Computed properties of CuGa2PSeS (C2221)

CuGa2PSeS was derived from CuIn2PSe2 (I-4m2; itself a constructed crystal) by replacing In by Ga, then replacing 50% of the Se by S in an ordered pattern.

Method
We optimised the atoms and lattice with plane-wave HSE06 in our DFT code, keeping the symmetry. For comparison we relaxed it with r2SCAN (our DFT code) and the machine-learned potential PET-OMAD-S.

Computing times, on virtual CPUs of a shared AMD EPYC server
Method | k-points | One run
HSE06 (our DFT code) | 3×3×3 | 70 s on 2 CPUs
r2SCAN (our DFT code) | 5×5×5 | 1.9 min on 1 CPU
TM (VASP) | 5×5×5 | not given
r2SCAN+D3(BJ)-ATM (our DFT code) | 5×5×5 | 57 s on 1 CPU
DD-RSH-CAM (our DFT code) | 3×3×3 | 71 s on 2 CPUs
PET-OMAD-S | n/a | under 1 s on 1 CPU
One run is the wall time to compute the 12-atom cell from scratch, at fixed geometry with those k-points, plus any analysis of its bands, orbitals and charges, which differs between methods. One run of DD-RSH-CAM (our DFT code) leaves out the run for its permittivity. Semilocal runs correct the energies, forces and stresses of HSE06 (our DFT code) for a coarse k-mesh, and a single run's time leaves them out.

The formation energy's elemental references include orthorhombic P and the S8 molecule. The HSE06 k-mesh is coarse, which can put its gap about 0.05 eV off. A review of the runs doubts the band gap from LDA (Quantum ESPRESSO), as the result may owe much to the strain of another method's geometry.

Structure
{"space_group": "C2221 (No. 20)", "abc_angstrom": [5.444, 16.595, 5.437], "angles": [90, 90, 90], "sites": [["P", "4b", 0, 0.2491, 0.25], ["Cu", "4a", 0.7779, 0, 0], ["S", "4b", 0, 0.0855, 0.75], ["Se", "4b", 0, 0.5814, 0.25], ["Ga", "8c", 0.254, 0.332, 0.4925]]}

Properties
Band gap (eV): HSE06 gives 1.46, r2SCAN gives 0.71
Formation energy (eV/atom): HSE06 gives −0.616, r2SCAN gives −0.597, PET-OMAD-S gives −0.489
Volume per atom (Å³): HSE06 gives 20.47, r2SCAN gives 20.18, PET-OMAD-S gives 19.89
Bulk modulus (GPa): HSE06 gives 77, r2SCAN gives 81, PET-OMAD-S gives 77

In HSE06 the gap is direct in this ordered cell. LDA in the program Quantum ESPRESSO disagrees on the band gap, giving 0.19 eV. PBEsol in our DFT code disagrees on the band gap, giving 0.32 eV. Local-orbital PBEsol in the program CP2K has no result, as it failed a test of convergence.

Stability
At 0 K, PBEsol in our DFT code finds no imaginary vibration at the zone centre.